Relaxed structures from a DFT study of W(CO)6 adsorbed on hydroxylated wurtzite ZnO(10-10), with 3.0 terminal OH, 3.0 bridging OH and 3.0 H2O per nm²

They can include metastable forms and reference structures, such as a clean host or a free molecule. Learned potentials proposed many of the starting structures, and made any amorphous part.

A slab (C6H32O86WZn64), relaxed in r2SCAN+rVV10 with the first 88 atoms held:
189
Lattice="12.9027 0 0 0 10.3924 0 0 0 35" pbc="T T F"
H 1.854 4.167 5.003
H 8.318 4.17 5.008
H 1.847 9.373 5
H 8.319 9.37 5.009
H 6.069 4.037 5.57
H 12.515 4.037 5.569
H 6.075 9.238 5.571
H 12.517 9.236 5.568
O 1.286 4.003 5.761
O 5.088 4.026 5.765
O 7.744 4.007 5.762
O 11.533 4.026 5.764
O 1.282 9.206 5.76
O 5.092 9.226 5.764
O 7.747 9.205 5.763
O 11.533 9.224 5.76
H 4.942 3.122 6.176
H 11.389 3.121 6.174
H 4.946 8.321 6.171
H 11.388 8.32 6.169
H 1.544 2.453 6.562
H 7.999 2.456 6.565
H 1.546 7.647 6.561
H 8.002 7.651 6.565
O 4.84 1.925 7.349
O 11.291 1.925 7.347
Zn 1.596 5.087 7.326
Zn 8.048 5.091 7.327
O 4.841 7.121 7.347
O 11.292 7.121 7.347
Zn 1.595 10.286 7.326
Zn 8.048 10.287 7.33
Zn 4.858 0.016 7.388
Zn 11.307 0.016 7.384
O 1.598 1.899 7.387
O 8.049 1.902 7.389
Zn 4.857 5.213 7.388
Zn 11.308 5.212 7.388
O 1.599 7.095 7.386
O 8.051 7.097 7.39
Zn 3.285 2.573 8.286
Zn 6.37 2.577 8.334
Zn 9.738 2.574 8.288
Zn 12.822 2.575 8.333
O 3.223 4.545 8.29
O 9.675 4.546 8.292
Zn 3.287 7.769 8.285
Zn 6.372 7.772 8.333
Zn 9.739 7.77 8.288
Zn 12.823 7.772 8.332
O 3.223 9.742 8.289
O 9.676 9.742 8.292
O 0.008 4.541 8.365
O 6.46 4.542 8.366
O 0.007 9.737 8.365
O 6.46 9.737 8.367
O 3.217 1.942 10.145
O 9.669 1.943 10.146
O 3.217 7.139 10.144
O 9.669 7.139 10.147
O 0 1.941 10.18
O 6.451 1.942 10.181
Zn 0.002 5.164 10.217
Zn 3.221 5.161 10.169
Zn 6.453 5.164 10.218
Zn 9.673 5.161 10.171
O 0 7.138 10.18
O 6.451 7.138 10.181
Zn 0.001 10.359 10.217
Zn 3.221 10.357 10.169
Zn 6.452 10.36 10.218
Zn 9.673 10.357 10.171
Zn 1.617 2.58 11.08
Zn 4.825 2.575 11.082
Zn 8.068 2.58 11.08
Zn 11.278 2.576 11.082
O 1.624 4.546 11.136
O 4.824 4.545 11.131
O 8.075 4.546 11.136
O 11.277 4.545 11.132
Zn 1.617 7.777 11.079
Zn 4.826 7.771 11.081
Zn 8.068 7.777 11.08
Zn 11.279 7.772 11.082
O 1.623 9.742 11.136
O 4.824 9.74 11.131
O 8.075 9.743 11.136
O 11.276 9.74 11.132
O 1.597 1.962 12.952
O 4.841 1.959 12.956
O 8.049 1.964 12.953
O 11.296 1.959 12.956
Zn 1.607 5.19 12.989
Zn 4.838 5.184 12.983
Zn 8.058 5.19 12.989
Zn 11.295 5.185 12.984
O 1.596 7.159 12.952
O 4.84 7.156 12.956
O 8.048 7.159 12.952
O 11.295 7.157 12.958
Zn 1.605 10.385 12.99
Zn 4.838 10.379 12.983
Zn 8.056 10.388 12.987
Zn 11.293 10.379 12.984
Zn 3.216 2.583 13.876
Zn 6.447 2.58 13.915
Zn 9.67 2.585 13.872
Zn 12.901 2.579 13.919
O 0.002 4.558 13.931
O 3.22 4.556 13.903
O 6.452 4.557 13.923
O 9.674 4.557 13.899
Zn 3.216 7.779 13.878
Zn 6.447 7.777 13.914
Zn 9.668 7.779 13.874
Zn 12.901 7.776 13.92
O 0 9.754 13.932
O 3.22 9.752 13.903
O 6.451 9.754 13.927
O 9.67 9.751 13.896
Zn 9.741 0 15.737
O 3.211 1.96 15.724
O 9.668 1.964 15.721
Zn 9.752 5.189 15.745
O 3.208 7.155 15.725
O 9.66 7.155 15.723
Zn 3.299 10.388 15.749
O 6.447 1.963 15.792
O 12.897 1.962 15.796
Zn 3.298 5.191 15.75
Zn 6.38 5.188 15.781
Zn 12.837 5.188 15.79
O 6.444 7.161 15.791
O 12.896 7.162 15.8
Zn 6.377 10.384 15.785
Zn 12.83 10.38 15.793
Zn 4.815 2.631 16.7
Zn 11.269 2.635 16.702
O 1.618 4.512 16.694
O 4.833 4.54 16.731
O 8.069 4.515 16.676
O 11.284 4.545 16.738
Zn 4.813 7.829 16.702
Zn 11.262 7.827 16.697
O 1.62 9.71 16.684
O 4.83 9.737 16.734
O 8.068 9.709 16.685
O 11.266 9.738 16.727
Zn 1.622 2.505 16.762
Zn 8.074 2.514 16.752
Zn 1.621 7.706 16.77
Zn 8.068 7.701 16.758
H 1.671 5.066 17.518
H 8.12 5.072 17.501
H 1.662 10.248 17.517
H 8.115 10.248 17.514
H 4.732 0.543 17.917
H 11.169 0.53 17.874
H 4.74 5.735 17.907
H 11.177 5.733 17.91
O 1.932 1.429 18.329
O 4.586 1.447 18.324
O 11.043 1.427 18.316
O 8.404 1.46 18.327
O 1.943 6.608 18.322
O 4.594 6.638 18.321
O 8.369 6.589 18.31
O 11.011 6.636 18.322
H 3.603 1.46 18.518
H 10.057 1.462 18.505
H 3.611 6.647 18.513
H 10.023 6.629 18.495
H 7.773 6.744 19.047
H 1.36 1.595 19.083
H 7.817 1.612 19.072
H 1.387 6.799 19.081
O 12.87 9.038 19.25
O 8.053 9.24 19.785
C 12.044 9.083 20.043
C 9.032 9.224 20.378
C 10.79 0.817 21.543
O 10.841 1.957 21.533
O 10.465 5.975 21.52
C 10.559 7.112 21.541
W 10.69 9.159 21.573
C 12.263 9.069 22.881
C 9.443 9.232 23.195
O 0.229 9.014 23.622
O 8.761 9.273 24.111

A slab (C6H32O86WZn64), relaxed in r2SCAN+rVV10 with the first 88 atoms held:
189
Lattice="12.9027 0 0 0 10.3924 0 0 0 35" pbc="T T F"
H 1.854 4.167 5.003
H 8.318 4.17 5.008
H 1.847 9.373 5
H 8.319 9.37 5.009
H 6.069 4.037 5.57
H 12.515 4.037 5.569
H 6.075 9.238 5.571
H 12.517 9.236 5.568
O 1.286 4.003 5.761
O 5.088 4.026 5.765
O 7.744 4.007 5.762
O 11.533 4.026 5.764
O 1.282 9.206 5.76
O 5.092 9.226 5.764
O 7.747 9.205 5.763
O 11.533 9.224 5.76
H 4.942 3.122 6.176
H 11.389 3.121 6.174
H 4.946 8.321 6.171
H 11.388 8.32 6.169
H 1.544 2.453 6.562
H 7.999 2.456 6.565
H 1.546 7.647 6.561
H 8.002 7.651 6.565
O 4.84 1.925 7.349
O 11.291 1.925 7.347
Zn 1.596 5.087 7.326
Zn 8.048 5.091 7.327
O 4.841 7.121 7.347
O 11.292 7.121 7.347
Zn 1.595 10.286 7.326
Zn 8.048 10.287 7.33
Zn 4.858 0.016 7.388
Zn 11.307 0.016 7.384
O 1.598 1.899 7.387
O 8.049 1.902 7.389
Zn 4.857 5.213 7.388
Zn 11.308 5.212 7.388
O 1.599 7.095 7.386
O 8.051 7.097 7.39
Zn 3.285 2.573 8.286
Zn 6.37 2.577 8.334
Zn 9.738 2.574 8.288
Zn 12.822 2.575 8.333
O 3.223 4.545 8.29
O 9.675 4.546 8.292
Zn 3.287 7.769 8.285
Zn 6.372 7.772 8.333
Zn 9.739 7.77 8.288
Zn 12.823 7.772 8.332
O 3.223 9.742 8.289
O 9.676 9.742 8.292
O 0.008 4.541 8.365
O 6.46 4.542 8.366
O 0.007 9.737 8.365
O 6.46 9.737 8.367
O 3.217 1.942 10.145
O 9.669 1.943 10.146
O 3.217 7.139 10.144
O 9.669 7.139 10.147
O 0 1.941 10.18
O 6.451 1.942 10.181
Zn 0.002 5.164 10.217
Zn 3.221 5.161 10.169
Zn 6.453 5.164 10.218
Zn 9.673 5.161 10.171
O 0 7.138 10.18
O 6.451 7.138 10.181
Zn 0.001 10.359 10.217
Zn 3.221 10.357 10.169
Zn 6.452 10.36 10.218
Zn 9.673 10.357 10.171
Zn 1.617 2.58 11.08
Zn 4.825 2.575 11.082
Zn 8.068 2.58 11.08
Zn 11.278 2.576 11.082
O 1.624 4.546 11.136
O 4.824 4.545 11.131
O 8.075 4.546 11.136
O 11.277 4.545 11.132
Zn 1.617 7.777 11.079
Zn 4.826 7.771 11.081
Zn 8.068 7.777 11.08
Zn 11.279 7.772 11.082
O 1.623 9.742 11.136
O 4.824 9.74 11.131
O 8.075 9.743 11.136
O 11.276 9.74 11.132
O 1.595 1.963 12.954
O 4.841 1.959 12.955
O 8.053 1.962 12.952
O 11.297 1.961 12.959
Zn 1.607 5.191 12.989
Zn 4.839 5.183 12.983
Zn 8.062 5.19 12.989
Zn 11.295 5.183 12.985
O 1.595 7.16 12.952
O 4.841 7.155 12.954
O 8.053 7.159 12.952
O 11.298 7.156 12.957
Zn 1.606 10.386 12.99
Zn 4.838 10.38 12.982
Zn 8.063 10.386 12.989
Zn 11.296 10.381 12.984
Zn 3.216 2.583 13.874
Zn 6.449 2.58 13.909
Zn 9.671 2.583 13.878
Zn 12.901 2.58 13.924
O 0.003 4.559 13.934
O 3.22 4.556 13.903
O 6.454 4.557 13.921
O 9.675 4.555 13.905
Zn 3.216 7.779 13.874
Zn 6.449 7.776 13.907
Zn 9.672 7.779 13.876
Zn 12.901 7.778 13.922
O 0.002 9.756 13.935
O 3.22 9.752 13.901
O 6.453 9.752 13.917
O 9.677 9.752 13.904
O 3.212 1.959 15.72
O 9.666 1.961 15.729
Zn 3.3 5.189 15.75
O 3.212 7.153 15.72
O 9.669 7.154 15.725
Zn 3.301 10.387 15.747
Zn 9.757 10.386 15.749
O 6.448 1.963 15.784
O 12.896 1.968 15.806
Zn 6.38 5.186 15.779
Zn 9.753 5.19 15.75
Zn 12.839 5.192 15.792
O 6.446 7.157 15.781
O 12.898 7.165 15.802
Zn 6.384 10.383 15.775
Zn 12.836 10.385 15.796
Zn 4.818 2.63 16.694
Zn 11.263 2.638 16.707
O 1.62 4.514 16.7
O 4.834 4.538 16.73
O 8.066 4.51 16.682
O 11.288 4.548 16.741
Zn 8.069 7.707 16.744
Zn 4.818 7.827 16.693
Zn 11.267 7.835 16.708
O 1.622 9.71 16.691
O 4.836 9.735 16.724
O 8.07 9.707 16.67
O 11.284 9.745 16.749
Zn 1.627 2.507 16.766
Zn 8.07 2.504 16.757
Zn 1.627 7.706 16.764
H 8.114 5.045 17.514
H 1.677 5.073 17.521
H 1.685 10.27 17.513
H 8.112 10.267 17.495
H 4.756 0.54 17.903
H 11.175 0.555 17.936
H 4.745 5.739 17.908
H 11.152 5.738 17.892
O 1.968 1.406 18.308
O 4.607 1.442 18.315
O 8.346 1.373 18.302
O 11.001 1.456 18.341
O 1.954 6.619 18.32
O 4.598 6.643 18.317
O 11.003 6.635 18.324
O 8.366 6.654 18.327
H 3.62 1.448 18.498
H 10.011 1.448 18.501
H 3.612 6.654 18.503
H 10.012 6.66 18.494
H 7.761 1.531 19.047
H 1.436 1.561 19.093
H 1.416 6.806 19.094
H 7.782 6.831 19.07
O 9.524 3.987 19.303
C 10.158 4.103 20.246
O 0.125 6.652 20.838
O 0.429 2.141 20.872
C 12.369 5.796 21.216
C 12.576 2.907 21.264
W 11.235 4.271 21.975
C 9.874 5.649 22.653
C 10.121 2.746 22.771
O 9.113 6.419 23.016
O 9.502 1.893 23.211
C 12.278 4.404 23.735
O 12.858 4.473 24.717

A slab (C6H32O86WZn64), relaxed in r2SCAN+rVV10 with the first 88 atoms held:
189
Lattice="12.9027 0 0 0 10.3924 0 0 0 35" pbc="T T F"
H 1.854 4.167 5.003
H 8.318 4.17 5.008
H 1.847 9.373 5
H 8.319 9.37 5.009
H 6.069 4.037 5.57
H 12.515 4.037 5.569
H 6.075 9.238 5.571
H 12.517 9.236 5.568
O 1.286 4.003 5.761
O 5.088 4.026 5.765
O 7.744 4.007 5.762
O 11.533 4.026 5.764
O 1.282 9.206 5.76
O 5.092 9.226 5.764
O 7.747 9.205 5.763
O 11.533 9.224 5.76
H 4.942 3.122 6.176
H 11.389 3.121 6.174
H 4.946 8.321 6.171
H 11.388 8.32 6.169
H 1.544 2.453 6.562
H 7.999 2.456 6.565
H 1.546 7.647 6.561
H 8.002 7.651 6.565
O 4.84 1.925 7.349
O 11.291 1.925 7.347
Zn 1.596 5.087 7.326
Zn 8.048 5.091 7.327
O 4.841 7.121 7.347
O 11.292 7.121 7.347
Zn 1.595 10.286 7.326
Zn 8.048 10.287 7.33
Zn 4.858 0.016 7.388
Zn 11.307 0.016 7.384
O 1.598 1.899 7.387
O 8.049 1.902 7.389
Zn 4.857 5.213 7.388
Zn 11.308 5.212 7.388
O 1.599 7.095 7.386
O 8.051 7.097 7.39
Zn 3.285 2.573 8.286
Zn 6.37 2.577 8.334
Zn 9.738 2.574 8.288
Zn 12.822 2.575 8.333
O 3.223 4.545 8.29
O 9.675 4.546 8.292
Zn 3.287 7.769 8.285
Zn 6.372 7.772 8.333
Zn 9.739 7.77 8.288
Zn 12.823 7.772 8.332
O 3.223 9.742 8.289
O 9.676 9.742 8.292
O 0.008 4.541 8.365
O 6.46 4.542 8.366
O 0.007 9.737 8.365
O 6.46 9.737 8.367
O 3.217 1.942 10.145
O 9.669 1.943 10.146
O 3.217 7.139 10.144
O 9.669 7.139 10.147
O 0 1.941 10.18
O 6.451 1.942 10.181
Zn 0.002 5.164 10.217
Zn 3.221 5.161 10.169
Zn 6.453 5.164 10.218
Zn 9.673 5.161 10.171
O 0 7.138 10.18
O 6.451 7.138 10.181
Zn 0.001 10.359 10.217
Zn 3.221 10.357 10.169
Zn 6.452 10.36 10.218
Zn 9.673 10.357 10.171
Zn 1.617 2.58 11.08
Zn 4.825 2.575 11.082
Zn 8.068 2.58 11.08
Zn 11.278 2.576 11.082
O 1.624 4.546 11.136
O 4.824 4.545 11.131
O 8.075 4.546 11.136
O 11.277 4.545 11.132
Zn 1.617 7.777 11.079
Zn 4.826 7.771 11.081
Zn 8.068 7.777 11.08
Zn 11.279 7.772 11.082
O 1.623 9.742 11.136
O 4.824 9.74 11.131
O 8.075 9.743 11.136
O 11.276 9.74 11.132
O 1.596 1.963 12.954
O 4.841 1.959 12.954
O 8.051 1.963 12.95
O 11.299 1.961 12.959
Zn 1.605 5.19 12.99
Zn 4.838 5.184 12.983
Zn 8.059 5.191 12.988
Zn 11.296 5.183 12.986
O 1.595 7.159 12.952
O 4.84 7.156 12.956
O 8.049 7.16 12.952
O 11.296 7.155 12.957
Zn 1.607 10.386 12.99
Zn 4.838 10.379 12.983
Zn 8.059 10.387 12.987
Zn 11.296 10.38 12.984
Zn 0 2.579 13.926
Zn 3.217 2.584 13.875
Zn 6.449 2.582 13.908
Zn 9.671 2.586 13.872
O 0.003 4.557 13.935
O 3.22 4.556 13.904
O 6.452 4.559 13.924
O 9.672 4.558 13.9
Zn 3.214 7.779 13.878
Zn 6.447 7.776 13.913
Zn 9.67 7.777 13.876
Zn 12.9 7.776 13.921
O 9.673 9.75 13.894
O 0.003 9.755 13.933
O 3.221 9.752 13.903
O 6.453 9.753 13.922
O 3.217 1.961 15.722
O 9.661 1.959 15.718
Zn 9.749 5.194 15.745
O 3.207 7.155 15.725
O 9.664 7.159 15.726
Zn 3.306 10.389 15.749
Zn 9.744 10.386 15.735
O 0.002 1.963 15.809
O 6.45 1.962 15.781
Zn 3.296 5.191 15.751
Zn 6.38 5.189 15.783
Zn 12.833 5.186 15.796
O 6.444 7.16 15.791
O 12.895 7.16 15.799
Zn 6.383 10.382 15.779
Zn 12.836 10.382 15.793
Zn 8.069 2.512 16.748
Zn 4.824 2.635 16.695
Zn 11.264 2.633 16.701
O 1.619 4.514 16.697
O 4.832 4.543 16.732
O 8.068 4.516 16.688
O 11.275 4.539 16.73
Zn 4.812 7.826 16.7
Zn 11.267 7.827 16.712
O 1.624 9.708 16.688
O 4.837 9.734 16.73
O 8.069 9.708 16.686
O 11.275 9.738 16.726
Zn 1.633 2.51 16.767
Zn 1.619 7.7 16.769
Zn 8.07 7.702 16.756
H 1.664 5.065 17.524
H 8.117 5.07 17.513
H 1.685 10.244 17.518
H 8.115 10.262 17.509
H 4.78 0.543 17.904
H 11.14 0.514 17.86
H 4.727 5.738 17.912
H 11.181 5.735 17.924
O 2.006 1.429 18.322
O 4.642 1.447 18.316
O 8.374 1.422 18.31
O 10.986 1.413 18.295
O 1.925 6.619 18.332
O 4.581 6.641 18.323
O 8.375 6.621 18.324
O 11.028 6.639 18.331
H 9.989 1.429 18.459
H 3.657 1.458 18.506
H 10.044 6.648 18.517
H 3.599 6.653 18.521
H 1.495 1.61 19.115
H 7.838 1.591 19.089
H 1.337 6.786 19.073
H 7.796 6.782 19.075
O 12.75 3.768 19.517
O 0.041 9.444 19.538
C 12.734 2.909 20.274
C 12.866 10.311 20.28
O 9.542 1.283 21.333
C 10.676 1.328 21.466
W 12.713 1.414 21.678
C 1.852 1.501 21.838
O 2.99 1.549 21.924
C 12.53 2.841 23.135
C 12.654 10.37 23.136
O 12.427 3.626 23.959
O 12.62 9.578 23.959

A slab (C6H32O86WZn64), relaxed in r2SCAN+rVV10 with the first 88 atoms held:
189
Lattice="12.9027 0 0 0 10.3924 0 0 0 35" pbc="T T F"
H 1.854 4.167 5.003
H 8.318 4.17 5.008
H 1.847 9.373 5
H 8.319 9.37 5.009
H 6.069 4.037 5.57
H 12.515 4.037 5.569
H 6.075 9.238 5.571
H 12.517 9.236 5.568
O 1.286 4.003 5.761
O 5.088 4.026 5.765
O 7.744 4.007 5.762
O 11.533 4.026 5.764
O 1.282 9.206 5.76
O 5.092 9.226 5.764
O 7.747 9.205 5.763
O 11.533 9.224 5.76
H 4.942 3.122 6.176
H 11.389 3.121 6.174
H 4.946 8.321 6.171
H 11.388 8.32 6.169
H 1.544 2.453 6.562
H 7.999 2.456 6.565
H 1.546 7.647 6.561
H 8.002 7.651 6.565
O 4.84 1.925 7.349
O 11.291 1.925 7.347
Zn 1.596 5.087 7.326
Zn 8.048 5.091 7.327
O 4.841 7.121 7.347
O 11.292 7.121 7.347
Zn 1.595 10.286 7.326
Zn 8.048 10.287 7.33
Zn 4.858 0.016 7.388
Zn 11.307 0.016 7.384
O 1.598 1.899 7.387
O 8.049 1.902 7.389
Zn 4.857 5.213 7.388
Zn 11.308 5.212 7.388
O 1.599 7.095 7.386
O 8.051 7.097 7.39
Zn 3.285 2.573 8.286
Zn 6.37 2.577 8.334
Zn 9.738 2.574 8.288
Zn 12.822 2.575 8.333
O 3.223 4.545 8.29
O 9.675 4.546 8.292
Zn 3.287 7.769 8.285
Zn 6.372 7.772 8.333
Zn 9.739 7.77 8.288
Zn 12.823 7.772 8.332
O 3.223 9.742 8.289
O 9.676 9.742 8.292
O 0.008 4.541 8.365
O 6.46 4.542 8.366
O 0.007 9.737 8.365
O 6.46 9.737 8.367
O 3.217 1.942 10.145
O 9.669 1.943 10.146
O 3.217 7.139 10.144
O 9.669 7.139 10.147
O 0 1.941 10.18
O 6.451 1.942 10.181
Zn 0.002 5.164 10.217
Zn 3.221 5.161 10.169
Zn 6.453 5.164 10.218
Zn 9.673 5.161 10.171
O 0 7.138 10.18
O 6.451 7.138 10.181
Zn 0.001 10.359 10.217
Zn 3.221 10.357 10.169
Zn 6.452 10.36 10.218
Zn 9.673 10.357 10.171
Zn 1.617 2.58 11.08
Zn 4.825 2.575 11.082
Zn 8.068 2.58 11.08
Zn 11.278 2.576 11.082
O 1.624 4.546 11.136
O 4.824 4.545 11.131
O 8.075 4.546 11.136
O 11.277 4.545 11.132
Zn 1.617 7.777 11.079
Zn 4.826 7.771 11.081
Zn 8.068 7.777 11.08
Zn 11.279 7.772 11.082
O 1.623 9.742 11.136
O 4.824 9.74 11.131
O 8.075 9.743 11.136
O 11.276 9.74 11.132
O 1.601 1.962 12.952
O 4.844 1.961 12.959
O 8.045 1.963 12.954
O 11.292 1.96 12.955
Zn 1.61 5.19 12.989
Zn 4.843 5.183 12.984
Zn 8.057 5.191 12.989
Zn 11.29 5.183 12.984
O 1.601 7.159 12.951
O 4.845 7.156 12.957
O 8.046 7.16 12.953
O 11.292 7.155 12.954
Zn 1.611 10.386 12.989
Zn 4.843 10.38 12.983
Zn 8.056 10.386 12.99
Zn 11.289 10.38 12.983
Zn 3.218 2.582 13.878
Zn 6.449 2.58 13.924
Zn 9.666 2.584 13.874
Zn 12.9 2.58 13.91
O 0.002 4.557 13.921
O 3.223 4.555 13.904
O 6.453 4.559 13.933
O 9.67 4.556 13.903
Zn 3.22 7.779 13.876
Zn 6.448 7.778 13.921
Zn 9.667 7.78 13.874
Zn 12.9 7.776 13.908
O 0.001 9.753 13.918
O 3.225 9.752 13.903
O 6.452 9.757 13.935
O 9.671 9.752 13.901
O 3.213 1.961 15.729
O 9.66 1.96 15.721
Zn 3.3 5.19 15.749
Zn 9.75 5.19 15.75
O 3.215 7.154 15.724
O 9.662 7.154 15.72
Zn 3.303 10.386 15.749
Zn 9.751 10.387 15.748
O 6.443 1.968 15.805
O 12.897 1.963 15.784
Zn 6.387 5.192 15.791
Zn 12.829 5.187 15.778
O 6.445 7.165 15.801
O 12.895 7.157 15.781
Zn 6.383 10.386 15.796
Zn 12.833 10.383 15.776
Zn 4.81 2.637 16.706
Zn 11.267 2.63 16.695
O 1.612 4.51 16.68
O 4.835 4.548 16.74
O 8.07 4.515 16.699
O 11.284 4.538 16.73
Zn 1.616 7.707 16.744
Zn 4.814 7.836 16.707
Zn 11.268 7.827 16.694
O 1.617 9.707 16.67
O 4.831 9.745 16.747
O 8.071 9.711 16.692
O 11.286 9.735 16.725
Zn 1.616 2.503 16.757
Zn 8.076 2.508 16.768
Zn 8.077 7.707 16.763
H 1.66 5.044 17.513
H 8.127 5.074 17.52
H 1.659 10.267 17.495
H 8.132 10.27 17.515
H 11.202 0.541 17.905
H 4.721 0.554 17.935
H 4.697 5.739 17.891
H 11.195 5.74 17.908
O 1.892 1.372 18.301
O 8.413 1.41 18.312
O 11.054 1.443 18.317
O 4.548 1.456 18.341
O 4.547 6.636 18.322
O 8.404 6.619 18.319
O 11.048 6.643 18.317
O 1.911 6.654 18.328
H 3.558 1.447 18.5
H 10.067 1.449 18.5
H 3.557 6.66 18.492
H 10.062 6.654 18.502
H 1.307 1.529 19.047
H 7.882 1.568 19.097
H 1.328 6.833 19.07
H 7.867 6.808 19.093
O 3.074 3.982 19.285
C 3.703 4.114 20.23
O 6.563 6.687 20.817
O 6.88 2.182 20.892
C 5.903 5.833 21.196
C 6.12 2.947 21.275
W 4.767 4.313 21.963
C 3.393 5.696 22.601
C 3.653 2.796 22.773
O 2.623 6.47 22.937
O 3.034 1.948 23.224
C 5.792 4.477 23.73
O 6.36 4.563 24.717

A slab (C6H32O86WZn64), relaxed in r2SCAN+rVV10 with the first 88 atoms held:
189
Lattice="12.9027 0 0 0 10.3924 0 0 0 35" pbc="T T F"
H 1.854 4.167 5.003
H 8.318 4.17 5.008
H 1.847 9.373 5
H 8.319 9.37 5.009
H 6.069 4.037 5.57
H 12.515 4.037 5.569
H 6.075 9.238 5.571
H 12.517 9.236 5.568
O 1.286 4.003 5.761
O 5.088 4.026 5.765
O 7.744 4.007 5.762
O 11.533 4.026 5.764
O 1.282 9.206 5.76
O 5.092 9.226 5.764
O 7.747 9.205 5.763
O 11.533 9.224 5.76
H 4.942 3.122 6.176
H 11.389 3.121 6.174
H 4.946 8.321 6.171
H 11.388 8.32 6.169
H 1.544 2.453 6.562
H 7.999 2.456 6.565
H 1.546 7.647 6.561
H 8.002 7.651 6.565
O 4.84 1.925 7.349
O 11.291 1.925 7.347
Zn 1.596 5.087 7.326
Zn 8.048 5.091 7.327
O 4.841 7.121 7.347
O 11.292 7.121 7.347
Zn 1.595 10.286 7.326
Zn 8.048 10.287 7.33
Zn 4.858 0.016 7.388
Zn 11.307 0.016 7.384
O 1.598 1.899 7.387
O 8.049 1.902 7.389
Zn 4.857 5.213 7.388
Zn 11.308 5.212 7.388
O 1.599 7.095 7.386
O 8.051 7.097 7.39
Zn 3.285 2.573 8.286
Zn 6.37 2.577 8.334
Zn 9.738 2.574 8.288
Zn 12.822 2.575 8.333
O 3.223 4.545 8.29
O 9.675 4.546 8.292
Zn 3.287 7.769 8.285
Zn 6.372 7.772 8.333
Zn 9.739 7.77 8.288
Zn 12.823 7.772 8.332
O 3.223 9.742 8.289
O 9.676 9.742 8.292
O 0.008 4.541 8.365
O 6.46 4.542 8.366
O 0.007 9.737 8.365
O 6.46 9.737 8.367
O 3.217 1.942 10.145
O 9.669 1.943 10.146
O 3.217 7.139 10.144
O 9.669 7.139 10.147
O 0 1.941 10.18
O 6.451 1.942 10.181
Zn 0.002 5.164 10.217
Zn 3.221 5.161 10.169
Zn 6.453 5.164 10.218
Zn 9.673 5.161 10.171
O 0 7.138 10.18
O 6.451 7.138 10.181
Zn 0.001 10.359 10.217
Zn 3.221 10.357 10.169
Zn 6.452 10.36 10.218
Zn 9.673 10.357 10.171
Zn 1.617 2.58 11.08
Zn 4.825 2.575 11.082
Zn 8.068 2.58 11.08
Zn 11.278 2.576 11.082
O 1.624 4.546 11.136
O 4.824 4.545 11.131
O 8.075 4.546 11.136
O 11.277 4.545 11.132
Zn 1.617 7.777 11.079
Zn 4.826 7.771 11.081
Zn 8.068 7.777 11.08
Zn 11.279 7.772 11.082
O 1.623 9.742 11.136
O 4.824 9.74 11.131
O 8.075 9.743 11.136
O 11.276 9.74 11.132
O 8.058 7.157 12.946
O 1.594 1.967 12.957
O 4.836 1.964 12.957
O 8.05 1.965 12.953
O 11.293 1.96 12.956
Zn 1.605 5.193 12.99
Zn 4.832 5.181 12.985
Zn 8.062 5.189 12.986
Zn 11.295 5.181 12.987
O 1.595 7.162 12.958
O 4.837 7.153 12.951
O 11.298 7.153 12.96
Zn 1.603 10.387 12.99
Zn 4.838 10.385 12.979
Zn 8.062 10.39 12.986
Zn 11.291 10.379 12.984
Zn 3.215 2.595 13.878
Zn 6.447 2.574 13.918
Zn 9.669 2.578 13.886
Zn 12.893 2.584 13.921
O 0.005 4.565 13.946
O 3.213 4.569 13.923
O 6.451 4.55 13.906
O 9.674 4.551 13.899
Zn 3.22 7.779 13.875
Zn 6.452 7.786 13.885
Zn 9.671 7.779 13.879
Zn 12.897 7.771 13.929
O 12.901 9.748 13.926
O 3.221 9.751 13.896
O 6.452 9.762 13.918
O 9.671 9.751 13.899
Zn 3.32 0.022 15.731
O 3.221 1.984 15.728
O 9.661 1.961 15.733
Zn 9.739 5.177 15.746
O 9.658 7.144 15.722
O 3.217 7.156 15.734
O 6.454 7.15 15.743
Zn 9.743 10.389 15.747
Zn 6.386 0.004 15.779
Zn 12.804 0 15.781
O 6.438 1.973 15.797
O 12.872 1.974 15.796
Zn 3.299 5.194 15.774
Zn 6.395 5.18 15.757
Zn 12.817 5.182 15.807
O 0.01 7.152 15.823
O 1.622 9.781 16.64
Zn 4.818 2.645 16.738
O 1.613 4.489 16.725
O 8.062 4.5 16.683
O 11.268 4.548 16.748
O 4.847 4.556 16.727
Zn 8.056 7.711 16.731
Zn 1.633 7.805 16.696
Zn 4.846 7.829 16.668
Zn 11.255 7.797 16.724
O 4.835 9.731 16.713
O 8.063 9.71 16.683
O 11.268 9.705 16.714
Zn 1.61 2.45 16.756
Zn 8.068 2.496 16.776
Zn 11.252 2.636 16.751
H 8.082 5.065 17.503
H 1.665 10.313 17.488
H 8.112 10.266 17.511
H 1.649 4.841 17.628
H 4.727 0.519 17.901
H 11.167 0.484 17.879
H 4.88 5.707 17.865
H 11.031 5.723 17.977
O 1.907 1.381 18.321
O 4.6 1.422 18.318
O 8.367 1.389 18.32
O 11.04 1.383 18.306
O 4.858 6.624 18.3
O 8.261 6.606 18.298
O 10.823 6.626 18.356
H 3.632 1.448 18.55
H 10.069 1.408 18.532
H 9.816 6.623 18.496
O 2.17 7.015 18.452
H 3.955 6.694 18.669
O 0.22 7.761 18.939
H 7.654 6.761 19.028
H 1.324 1.524 19.073
H 7.804 1.547 19.083
C 1.213 6.913 19.286
H 12.29 7.491 19.364
O 3.423 3.878 19.52
O 11.671 3.865 19.776
C 2.593 4.457 20.073
C 12.554 4.468 20.201
W 1.171 5.552 21.007
C 2.659 6.697 21.826
C 12.676 6.74 21.907
O 3.497 7.344 22.262
O 11.884 7.407 22.398
C 1.2 4.303 22.604
O 1.219 3.593 23.506
